Relaxed structures: GaSb/In0.625Ga0.375As0.625Sb0.375 on GaSb(001)

Each layer is strained to the substrate's lattice, and an alloy is one quasirandom cell.

A superlattice of the two layers (As16Ga35In13Sb32), relaxed in r2SCAN:
96
Lattice="8.6394 0 0 0 8.6394 0 0 0 36.5451" pbc="T T T"
Ga 8.628 8.635 0.635
Ga 4.338 0.074 0.681
Ga 0.007 4.324 0.703
Ga 4.312 4.246 0.765
Sb 2.152 0.019 2.193
Sb 6.492 8.638 2.222
Sb 2.145 4.3 2.267
Sb 6.494 4.322 2.257
Ga 2.16 6.494 3.75
Ga 2.136 2.143 3.787
Ga 6.501 2.154 3.774
Ga 6.479 6.485 3.775
Sb 4.321 2.153 5.3
Sb 8.636 2.153 5.338
Sb 0.006 6.486 5.306
Sb 4.313 6.486 5.306
Ga 4.318 0.001 6.848
Ga 4.316 4.318 6.845
Ga 0.001 4.326 6.856
Ga 0 8.632 6.859
Sb 2.161 4.321 8.4
Sb 6.476 4.323 8.396
Sb 2.16 8.638 8.39
Sb 6.476 8.636 8.384
Ga 6.477 2.149 9.927
Ga 2.158 2.152 9.934
Ga 2.159 6.488 9.939
Ga 6.476 6.49 9.932
Sb 4.32 2.144 11.471
Sb 8.634 2.144 11.472
Sb 4.322 6.497 11.473
Sb 8.633 6.494 11.479
Ga 4.317 0.001 13.047
Ga 4.327 4.321 12.974
Ga 8.627 4.315 12.985
Ga 8.638 0.003 13.052
Sb 2.163 4.322 14.482
Sb 6.471 4.312 14.525
Sb 2.162 0 14.607
Sb 6.474 0.006 14.604
Ga 2.175 2.224 16.079
Ga 6.46 2.196 16.126
Ga 2.156 6.418 16.086
Ga 6.478 6.443 16.096
Sb 0.021 2.274 17.608
Sb 0.001 6.377 17.62
Sb 4.313 6.374 17.621
Sb 4.293 2.257 17.667
In 0.076 0.014 19.213
Ga 4.323 4.339 19.315
Ga 8.636 4.318 19.286
In 4.225 8.612 19.265
As 6.497 4.306 20.686
As 2.141 4.388 20.658
As 2.128 8.562 20.835
Sb 6.492 0.019 20.863
Ga 6.564 6.337 22.149
Ga 2.068 6.433 22.117
In 2.158 2.2 22.236
Ga 6.487 2.304 22.227
As 8.629 6.421 23.531
As 4.45 2.217 23.649
As 8.515 2.204 23.645
Sb 4.321 6.433 23.573
In 8.521 8.599 25.081
In 4.466 0.076 25.198
In 8.6 4.346 25.186
In 4.36 4.254 25.306
Sb 2.135 0.048 26.739
As 2.124 4.27 26.686
As 6.517 4.391 26.829
As 6.531 8.563 26.856
Ga 6.501 6.45 28.225
In 6.57 2.183 28.348
In 2.168 6.346 28.26
In 2.05 2.301 28.402
Sb 4.432 6.361 29.879
Sb 8.55 6.374 29.883
Sb 4.316 2.265 30.024
As 8.624 2.299 30.013
In 0.047 0.077 31.417
Ga 8.589 4.27 31.516
In 4.247 8.581 31.544
Ga 4.373 4.361 31.616
As 2.126 4.405 32.856
As 6.517 4.294 33.011
As 2.103 8.549 33.043
Sb 6.512 0.024 33.146
Ga 2.037 6.425 34.339
In 2.156 2.209 34.409
Ga 6.605 6.349 34.44
Ga 6.49 2.286 34.537
As 0.023 6.43 35.842
Sb 4.301 6.435 35.798
As 4.391 2.205 35.898
As 8.573 2.203 35.905
